Relaxed structures from a DFT study of HCl adsorbed on hydroxylated bixbyite Y2O3(111), with 3.1 bridging OH per nm²

They can include metastable forms and reference structures, such as a clean host or a free molecule. Learned potentials proposed many of the starting structures, and made any amorphous part.

A slab (ClH13O78Y48), relaxed in r2SCAN+rVV10 with the first 49 atoms held:
140
Lattice="14.9658 0 0 -7.4829 12.9608 0 0 0 28" pbc="T T F"
H -1.825 3.313 5.002
H 5.525 9.718 5.001
H -3.696 12.884 5
H 0.259 6.599 5.153
H -1.896 9.438 5.152
H 1.629 9.884 5.155
O -1.912 3.443 5.949
O 5.454 9.578 5.948
O -3.539 12.895 5.947
O 0.044 6.606 6.089
O -1.782 9.615 6.089
O 1.737 9.692 6.09
O 3.625 6.319 6.573
O -3.821 6.657 6.573
O 0.195 12.936 6.573
O 10.947 0.073 6.771
O 9.253 3.142 6.771
O 2.075 3.438 6.77
O 5.58 3.372 6.772
O 7.615 6.438 6.772
O 9.425 9.44 6.77
Y -1.958 5.545 7.085
Y 3.656 8.487 7.086
Y -1.699 11.879 7.085
Y 3.739 2.058 7.239
Y 7.326 2.067 7.162
Y 11.31 2.204 7.24
Y 9.509 5.306 7.162
Y 5.612 5.577 7.162
Y 7.397 8.688 7.24
Y 1.765 5.472 7.426
Y -0.001 8.637 7.362
Y -3.624 8.691 7.426
Y 1.857 11.748 7.427
Y 0.221 2.395 7.503
Y -5.519 11.567 7.505
Y 5.295 11.95 7.504
O 1.839 0.818 7.775
O 13.335 1.179 7.775
O 7.274 10.954 7.776
O 5.481 0.798 8.087
O 11.531 4.343 8.086
O -0.264 4.528 8.118
O 5.435 7.81 8.087
O 3.69 10.464 8.118
O -3.429 10.92 8.118
O -1.657 7.545 8.301
O 1.773 7.75 8.301
O -0.12 10.617 8.302
O 7.569 2.315 9.305
O 5.699 5.248 9.307
O 9.17 5.395 9.303
O 11.021 1.922 9.477
O 3.627 2.438 9.486
O 7.781 8.598 9.488
O 2.044 5.158 9.637
O -4.04 8.602 9.638
O 1.989 12.149 9.643
O 0.232 2.14 9.744
O -5.734 11.685 9.74
O 5.514 12.081 9.74
Y 2.087 0.936 10.128
Y 13.09 1.345 10.113
Y 7.261 10.68 10.146
Y 5.619 1.353 10.177
Y 10.987 4.182 10.186
Y 5.836 7.433 10.195
Y 0.001 4.322 10.321
Y -3.74 10.778 10.316
Y 3.737 10.797 10.327
Y 7.477 4.322 10.354
Y 9.12 1.212 10.487
Y 3.966 4.447 10.486
Y 1.873 7.293 10.532
Y 9.343 7.29 10.474
Y -2.103 7.673 10.53
Y 0.226 10.935 10.531
O -0.225 6.484 10.902
O 1.973 9.516 10.9
O -1.751 9.898 10.897
O 4.037 0.019 10.983
O 12.927 3.472 10.998
O 5.515 9.476 11.034
O 7.165 0.056 11.189
O 11.313 6.182 11.18
O 3.942 6.709 11.185
O 5.783 3.237 11.387
O 9.263 3.389 11.386
O 7.389 6.334 11.385
O 13.169 0.872 12.354
O 1.643 1.002 12.438
O 0.283 4.126 12.509
O -4.045 10.653 12.519
O 7.663 11.03 12.461
O 3.74 11.135 12.515
O 9.492 0.826 12.584
O 3.422 4.287 12.58
O 9.487 7.832 12.573
O 1.634 7.465 12.846
O -1.834 7.794 12.838
O 0.187 10.64 12.841
Y -0.196 6.231 13.145
Y 2.172 9.657 13.142
Y -1.961 9.99 13.129
Y -1.792 3.18 13.226
Y -3.803 12.928 13.155
Y 5.617 9.855 13.258
Y 14.845 0.054 13.389
Y 3.641 6.431 13.425
Y -3.735 6.561 13.417
Y 0.072 12.899 13.433
Y 9.329 3.048 13.538
Y 5.444 3.341 13.537
Y 7.631 6.559 13.54
Y 11.269 0.134 13.584
Y 1.935 3.081 13.584
Y 9.201 9.669 13.569
O 7.322 2.183 13.92
O -2.064 5.212 13.876
O 9.385 5.261 13.911
O 5.7 5.505 13.916
O 3.999 8.567 13.871
O -1.956 12.103 13.927
O 3.823 1.965 14.058
O 11.321 2.316 14.067
O 7.292 8.654 14.081
O -0.107 2.189 14.497
O 5.57 11.851 14.517
O 1.876 5.218 14.686
O -3.877 8.678 14.695
O 1.977 11.986 14.694
O -4.832 11.586 15.013
H -0.179 1.924 15.422
H -3.986 11.383 15.438
H 5.919 11.834 15.418
H 1.769 5.326 15.635
H -3.768 8.632 15.649
H 1.945 11.84 15.643
H -5.459 12.008 15.678
Cl -7.092 12.722 16.261

A slab (ClH13O78Y48), relaxed in r2SCAN+rVV10 with the first 49 atoms held:
140
Lattice="14.9658 0 0 -7.4829 12.9608 0 0 0 28" pbc="T T F"
H -1.825 3.313 5.002
H 5.525 9.718 5.001
H -3.696 12.884 5
H 0.259 6.599 5.153
H -1.896 9.438 5.152
H 1.629 9.884 5.155
O -1.912 3.443 5.949
O 5.454 9.578 5.948
O -3.539 12.895 5.947
O 0.044 6.606 6.089
O -1.782 9.615 6.089
O 1.737 9.692 6.09
O 3.625 6.319 6.573
O -3.821 6.657 6.573
O 0.195 12.936 6.573
O 10.947 0.073 6.771
O 9.253 3.142 6.771
O 2.075 3.438 6.77
O 5.58 3.372 6.772
O 7.615 6.438 6.772
O 9.425 9.44 6.77
Y -1.958 5.545 7.085
Y 3.656 8.487 7.086
Y -1.699 11.879 7.085
Y 3.739 2.058 7.239
Y 7.326 2.067 7.162
Y 11.31 2.204 7.24
Y 9.509 5.306 7.162
Y 5.612 5.577 7.162
Y 7.397 8.688 7.24
Y 1.765 5.472 7.426
Y -0.001 8.637 7.362
Y -3.624 8.691 7.426
Y 1.857 11.748 7.427
Y 0.221 2.395 7.503
Y -5.519 11.567 7.505
Y 5.295 11.95 7.504
O 1.839 0.818 7.775
O 13.335 1.179 7.775
O 7.274 10.954 7.776
O 5.481 0.798 8.087
O 11.531 4.343 8.086
O -0.264 4.528 8.118
O 5.435 7.81 8.087
O 3.69 10.464 8.118
O -3.429 10.92 8.118
O -1.657 7.545 8.301
O 1.773 7.75 8.301
O -0.12 10.617 8.302
O 7.577 2.31 9.304
O 5.71 5.245 9.306
O 9.181 5.422 9.316
O 11.027 1.931 9.478
O 3.647 2.446 9.475
O 7.777 8.578 9.488
O 2.054 5.156 9.638
O 1.989 12.149 9.639
O 0.228 2.147 9.728
O -4.045 8.607 9.654
O -5.741 11.683 9.741
O 5.508 12.077 9.736
Y 2.107 0.948 10.11
Y 13.095 1.344 10.114
Y 7.261 10.659 10.121
Y 5.619 1.338 10.189
Y 10.996 4.2 10.193
Y 5.839 7.414 10.182
Y 0.013 4.317 10.322
Y 7.491 4.31 10.341
Y -3.738 10.794 10.332
Y 3.719 10.809 10.306
Y 9.135 1.213 10.487
Y 3.978 4.44 10.487
Y 1.882 7.291 10.531
Y 9.345 7.313 10.53
Y -2.095 7.687 10.537
Y 0.213 10.931 10.542
O -0.21 6.481 10.897
O 1.973 9.521 10.909
O -1.757 9.906 10.915
O 4.03 0.02 11
O 12.932 3.477 11.008
O 5.477 9.459 10.995
O 7.194 0.059 11.189
O 11.297 6.211 11.213
O 3.952 6.704 11.185
O 5.795 3.232 11.384
O 9.276 3.39 11.386
O 7.39 6.317 11.402
O 13.188 0.857 12.344
O 1.645 1.121 12.326
O 7.606 10.907 12.397
O 0.282 4.119 12.525
O -4.051 10.659 12.541
O 3.774 11.137 12.523
O 9.55 0.824 12.583
O 3.442 4.296 12.582
O 9.394 7.852 12.676
O -1.806 7.784 12.812
O 1.652 7.464 12.852
O 0.199 10.635 12.857
Y -0.191 6.234 13.142
Y 2.165 9.651 13.146
Y -1.748 3.153 13.219
Y 5.557 9.925 13.153
Y -1.982 9.998 13.182
Y -3.848 12.925 13.229
Y -7.456 12.951 13.283
Y 3.661 6.428 13.421
Y -3.698 6.595 13.442
Y 0.092 12.893 13.427
Y 9.37 3.023 13.536
Y 5.464 3.324 13.538
Y 7.686 6.47 13.53
Y 11.333 0.154 13.587
Y 1.958 3.081 13.572
Y 9.282 9.779 13.699
O 7.359 2.185 13.912
O -2.056 5.196 13.868
O 9.414 5.231 13.91
O 5.728 5.491 13.928
O 4.03 8.579 13.854
O -1.934 12.146 13.86
O 3.83 1.987 14.074
O 11.368 2.306 14.098
O 7.174 8.608 14.242
O -0.049 2.035 14.54
O -5.652 12.123 14.485
O -3.663 8.752 14.6
O 5.749 11.897 14.552
O 1.888 5.221 14.687
O 2.036 11.97 14.69
H 7.188 8.747 15.203
H -5.646 11.901 15.427
H -0.239 2.002 15.481
H -3.825 8.858 15.545
H 5.918 11.686 15.476
H 1.796 5.341 15.636
H 1.97 11.83 15.638
Cl 8.884 9.807 16.435

A slab (ClH13O78Y48), relaxed in r2SCAN+rVV10 with the first 49 atoms held:
140
Lattice="14.9658 0 0 -7.4829 12.9608 0 0 0 28" pbc="T T F"
H -1.825 3.313 5.002
H 5.525 9.718 5.001
H -3.696 12.884 5
H 0.259 6.599 5.153
H -1.896 9.438 5.152
H 1.629 9.884 5.155
O -1.912 3.443 5.949
O 5.454 9.578 5.948
O -3.539 12.895 5.947
O 0.044 6.606 6.089
O -1.782 9.615 6.089
O 1.737 9.692 6.09
O 3.625 6.319 6.573
O -3.821 6.657 6.573
O 0.195 12.936 6.573
O 10.947 0.073 6.771
O 9.253 3.142 6.771
O 2.075 3.438 6.77
O 5.58 3.372 6.772
O 7.615 6.438 6.772
O 9.425 9.44 6.77
Y -1.958 5.545 7.085
Y 3.656 8.487 7.086
Y -1.699 11.879 7.085
Y 3.739 2.058 7.239
Y 7.326 2.067 7.162
Y 11.31 2.204 7.24
Y 9.509 5.306 7.162
Y 5.612 5.577 7.162
Y 7.397 8.688 7.24
Y 1.765 5.472 7.426
Y -0.001 8.637 7.362
Y -3.624 8.691 7.426
Y 1.857 11.748 7.427
Y 0.221 2.395 7.503
Y -5.519 11.567 7.505
Y 5.295 11.95 7.504
O 1.839 0.818 7.775
O 13.335 1.179 7.775
O 7.274 10.954 7.776
O 5.481 0.798 8.087
O 11.531 4.343 8.086
O -0.264 4.528 8.118
O 5.435 7.81 8.087
O 3.69 10.464 8.118
O -3.429 10.92 8.118
O -1.657 7.545 8.301
O 1.773 7.75 8.301
O -0.12 10.617 8.302
O 7.572 2.315 9.307
O 5.703 5.242 9.308
O 9.173 5.396 9.308
O 11.027 1.927 9.478
O 3.64 2.444 9.477
O 7.78 8.581 9.478
O 2.044 5.155 9.643
O -4.039 8.607 9.644
O 1.992 12.15 9.644
O 0.228 2.148 9.734
O -5.735 11.684 9.735
O 5.505 12.081 9.735
Y 2.101 0.945 10.112
Y 13.093 1.343 10.113
Y 7.252 10.664 10.112
Y 5.616 1.343 10.188
Y 10.992 4.188 10.188
Y 5.839 7.421 10.189
Y 0.005 4.321 10.324
Y -3.738 10.79 10.327
Y 3.733 10.799 10.326
Y 7.482 4.317 10.36
Y 9.13 1.216 10.486
Y 3.972 4.442 10.486
Y 1.877 7.293 10.534
Y 9.345 7.294 10.487
Y -2.106 7.686 10.535
Y 0.225 10.937 10.537
O -0.226 6.486 10.907
O 1.974 9.518 10.912
O -1.75 9.906 10.912
O 4.025 0.023 11.01
O 12.93 3.472 11.013
O 5.491 9.459 11.01
O 7.186 0.067 11.185
O 11.314 6.186 11.188
O 3.945 6.701 11.187
O 5.784 3.23 11.393
O 9.273 3.391 11.393
O 7.389 6.331 11.393
O 13.181 0.865 12.352
O 1.641 1.107 12.35
O 7.621 10.98 12.351
O 0.271 4.126 12.534
O -4.044 10.657 12.536
O 3.771 11.129 12.535
O 9.534 0.83 12.586
O 3.433 4.285 12.585
O 9.478 7.838 12.586
O 1.643 7.456 12.847
O -1.848 7.799 12.843
O 0.202 10.663 12.841
Y -0.21 6.248 13.142
Y -1.761 3.16 13.219
Y 2.172 9.651 13.154
Y 5.624 9.853 13.216
Y -1.966 10.009 13.16
Y -3.865 12.9 13.217
Y 7.481 12.958 13.286
Y 3.653 6.43 13.422
Y -3.741 6.576 13.421
Y 0.082 12.911 13.418
Y 9.355 3.052 13.544
Y 5.448 3.33 13.544
Y 7.642 6.572 13.544
Y 11.316 0.144 13.573
Y 1.951 3.082 13.57
Y 9.178 9.725 13.571
O 7.347 2.196 13.924
O -2.061 5.2 13.892
O 9.39 5.263 13.927
O 5.708 5.497 13.927
O 4.012 8.568 13.876
O -1.946 12.148 13.876
O 3.809 1.967 14.098
O 11.354 2.313 14.1
O 7.283 8.672 14.098
O -0.049 2.032 14.563
O 5.744 11.9 14.564
O -5.699 11.982 14.564
O 1.887 5.214 14.709
O -3.914 8.709 14.706
O 2.014 11.976 14.703
H -0.283 2.04 15.495
H 5.853 11.691 15.496
H -5.574 12.181 15.495
H 1.956 11.826 15.65
H 1.827 5.324 15.661
H -3.763 8.742 15.654
Cl -0.151 9.401 15.704
H -0.488 8.408 16.448

A slab (ClH13O78Y48), relaxed in r2SCAN+rVV10 with the first 49 atoms held:
140
Lattice="14.9658 0 0 -7.4829 12.9608 0 0 0 28" pbc="T T F"
H -1.825 3.313 5.002
H 5.525 9.718 5.001
H -3.696 12.884 5
H 0.259 6.599 5.153
H -1.896 9.438 5.152
H 1.629 9.884 5.155
O -1.912 3.443 5.949
O 5.454 9.578 5.948
O -3.539 12.895 5.947
O 0.044 6.606 6.089
O -1.782 9.615 6.089
O 1.737 9.692 6.09
O 3.625 6.319 6.573
O -3.821 6.657 6.573
O 0.195 12.936 6.573
O 10.947 0.073 6.771
O 9.253 3.142 6.771
O 2.075 3.438 6.77
O 5.58 3.372 6.772
O 7.615 6.438 6.772
O 9.425 9.44 6.77
Y -1.958 5.545 7.085
Y 3.656 8.487 7.086
Y -1.699 11.879 7.085
Y 3.739 2.058 7.239
Y 7.326 2.067 7.162
Y 11.31 2.204 7.24
Y 9.509 5.306 7.162
Y 5.612 5.577 7.162
Y 7.397 8.688 7.24
Y 1.765 5.472 7.426
Y -0.001 8.637 7.362
Y -3.624 8.691 7.426
Y 1.857 11.748 7.427
Y 0.221 2.395 7.503
Y -5.519 11.567 7.505
Y 5.295 11.95 7.504
O 1.839 0.818 7.775
O 13.335 1.179 7.775
O 7.274 10.954 7.776
O 5.481 0.798 8.087
O 11.531 4.343 8.086
O -0.264 4.528 8.118
O 5.435 7.81 8.087
O 3.69 10.464 8.118
O -3.429 10.92 8.118
O -1.657 7.545 8.301
O 1.773 7.75 8.301
O -0.12 10.617 8.302
O 7.573 2.318 9.301
O 5.711 5.238 9.301
O 9.166 5.391 9.303
O 11.035 1.927 9.476
O 3.639 2.438 9.471
O 7.774 8.584 9.475
O 2.05 5.159 9.645
O -4.05 8.611 9.641
O 2.002 12.149 9.643
O 0.233 2.16 9.742
O -5.739 11.68 9.742
O 5.494 12.072 9.744
Y 2.1 0.944 10.112
Y 13.099 1.346 10.117
Y 7.256 10.668 10.092
Y 5.617 1.338 10.186
Y 10.995 4.189 10.186
Y 5.848 7.41 10.181
Y -3.728 10.778 10.348
Y 3.704 10.789 10.344
Y 0.009 4.348 10.356
Y 7.489 4.309 10.359
Y 9.134 1.22 10.477
Y 3.981 4.427 10.455
Y 1.889 7.296 10.538
Y 9.343 7.29 10.481
Y -2.119 7.686 10.529
Y 0.212 10.952 10.516
O -0.212 6.524 10.935
O 1.945 9.518 10.934
O -1.744 9.906 10.92
O 4.024 0.014 11.011
O 12.939 3.475 11.02
O 5.488 9.451 11.017
O 7.192 0.092 11.168
O 11.284 6.181 11.17
O 3.979 6.684 11.194
O 5.787 3.226 11.388
O 9.278 3.385 11.388
O 7.384 6.322 11.389
O 13.18 0.844 12.35
O 1.639 1.106 12.348
O 7.592 10.979 12.361
O 9.554 0.821 12.57
O 0.282 4.179 12.577
O 3.434 4.249 12.551
O 9.437 7.837 12.582
O -4.032 10.63 12.567
O 3.75 11.037 12.597
O 1.756 7.425 12.814
O -1.938 7.792 12.771
O 0.213 10.728 12.76
Y -1.748 3.193 13.226
Y -0.243 6.374 13.21
Y 2.016 9.651 13.222
Y 5.701 9.937 13.151
Y -1.89 9.981 13.212
Y -3.851 12.875 13.218
Y 0.008 0.02 13.294
Y 3.632 6.282 13.385
Y -3.761 6.578 13.418
Y 0.088 12.923 13.408
Y 9.37 3.05 13.54
Y 5.464 3.3 13.542
Y 7.636 6.565 13.534
Y 11.311 0.135 13.578
Y 1.949 3.07 13.583
Y 9.201 9.705 13.601
O 7.362 2.2 13.915
O -2.072 5.223 13.868
O 9.366 5.252 13.91
O 5.696 5.487 13.924
O -1.93 12.146 13.86
O 3.823 1.951 14.078
O 11.367 2.302 14.095
O 7.226 8.675 14.096
O 4.051 8.546 14.164
O -0.045 2.032 14.567
O 5.757 11.903 14.563
O -5.705 11.977 14.565
O -4.008 8.625 14.735
O 1.993 11.986 14.683
O 2.083 5.118 14.759
H 4.389 8.454 15.062
Cl 0.003 8.654 15.14
H -0.275 2.051 15.5
H 5.884 11.7 15.493
H -5.571 12.17 15.497
H -3.712 8.65 15.649
H 1.847 11.785 15.612
H 1.9 5.353 15.671

A slab (ClH13O78Y48), relaxed in r2SCAN+rVV10 with the first 49 atoms held:
140
Lattice="14.9658 0 0 -7.4829 12.9608 0 0 0 28" pbc="T T F"
H -1.825 3.313 5.002
H 5.525 9.718 5.001
H -3.696 12.884 5
H 0.259 6.599 5.153
H -1.896 9.438 5.152
H 1.629 9.884 5.155
O -1.912 3.443 5.949
O 5.454 9.578 5.948
O -3.539 12.895 5.947
O 0.044 6.606 6.089
O -1.782 9.615 6.089
O 1.737 9.692 6.09
O 3.625 6.319 6.573
O -3.821 6.657 6.573
O 0.195 12.936 6.573
O 10.947 0.073 6.771
O 9.253 3.142 6.771
O 2.075 3.438 6.77
O 5.58 3.372 6.772
O 7.615 6.438 6.772
O 9.425 9.44 6.77
Y -1.958 5.545 7.085
Y 3.656 8.487 7.086
Y -1.699 11.879 7.085
Y 3.739 2.058 7.239
Y 7.326 2.067 7.162
Y 11.31 2.204 7.24
Y 9.509 5.306 7.162
Y 5.612 5.577 7.162
Y 7.397 8.688 7.24
Y 1.765 5.472 7.426
Y -0.001 8.637 7.362
Y -3.624 8.691 7.426
Y 1.857 11.748 7.427
Y 0.221 2.395 7.503
Y -5.519 11.567 7.505
Y 5.295 11.95 7.504
O 1.839 0.818 7.775
O 13.335 1.179 7.775
O 7.274 10.954 7.776
O 5.481 0.798 8.087
O 11.531 4.343 8.086
O -0.264 4.528 8.118
O 5.435 7.81 8.087
O 3.69 10.464 8.118
O -3.429 10.92 8.118
O -1.657 7.545 8.301
O 1.773 7.75 8.301
O -0.12 10.617 8.302
O 7.567 2.331 9.302
O 5.709 5.245 9.309
O 9.162 5.41 9.306
O 11.029 1.924 9.468
O 3.637 2.433 9.481
O 7.783 8.582 9.485
O 2.039 5.151 9.645
O 2.007 12.159 9.634
O 0.231 2.153 9.742
O -4.052 8.614 9.656
O -5.729 11.669 9.747
O 5.498 12.081 9.732
Y 2.1 0.941 10.121
Y 13.096 1.345 10.108
Y 7.238 10.668 10.082
Y 5.616 1.341 10.19
Y 10.985 4.168 10.169
Y 5.834 7.419 10.19
Y 0.001 4.341 10.347
Y -3.72 10.78 10.349
Y 3.721 10.793 10.339
Y 7.48 4.322 10.364
Y 9.126 1.224 10.472
Y 3.972 4.439 10.481
Y 1.876 7.283 10.536
Y 9.34 7.294 10.508
Y -2.123 7.685 10.534
Y 0.254 10.958 10.509
O -0.247 6.508 10.938
O 1.976 9.504 10.911
O -1.712 9.909 10.894
O 4.027 0.001 11.03
O 12.928 3.47 11.011
O 5.485 9.463 11.01
O 11.283 6.155 11.139
O 7.198 0.09 11.161
O 3.957 6.687 11.177
O 5.787 3.23 11.39
O 9.271 3.396 11.388
O 7.401 6.35 11.409
O 13.185 0.861 12.345
O 7.61 10.995 12.316
O 1.641 1.096 12.358
O 9.551 0.846 12.563
O 0.279 4.156 12.559
O 3.447 4.267 12.576
O -3.991 10.585 12.622
O 3.737 11.111 12.56
O 9.52 7.849 12.669
O 1.671 7.415 12.799
O -2.01 7.8 12.803
O 0.267 10.736 12.764
Y -1.786 10.024 13.136
Y -1.736 3.151 13.21
Y -0.238 6.331 13.209
Y 2.122 9.592 13.186
Y 5.56 9.851 13.216
Y -3.84 12.878 13.237
Y -0.013 0.025 13.289
Y 11.208 6.422 13.342
Y 3.647 6.406 13.424
Y 9.052 9.807 13.449
Y 0.112 12.936 13.416
Y 9.354 3.031 13.537
Y 5.449 3.322 13.542
Y 11.303 0.144 13.583
Y 1.959 3.095 13.583
Y 7.625 6.572 13.561
O 7.349 2.2 13.916
O -2.056 5.174 13.87
O 9.352 5.234 13.929
O 5.716 5.49 13.924
O 3.998 8.549 13.879
O -1.908 12.15 13.852
O 3.817 1.948 14.093
O 11.365 2.318 14.088
O 7.261 8.693 14.085
O -0.04 2.018 14.57
O -5.721 11.938 14.559
O 5.747 11.895 14.554
O 1.984 5.182 14.727
O 1.998 12.11 14.732
Cl -0.294 8.583 15.232
O -3.42 7.925 15.338
H -2.441 8.032 15.365
H -0.28 2.049 15.5
H 5.842 11.688 15.488
H -5.628 12.133 15.495
H 1.837 5.395 15.652
H 1.885 11.893 15.661
H -3.669 7.678 16.234
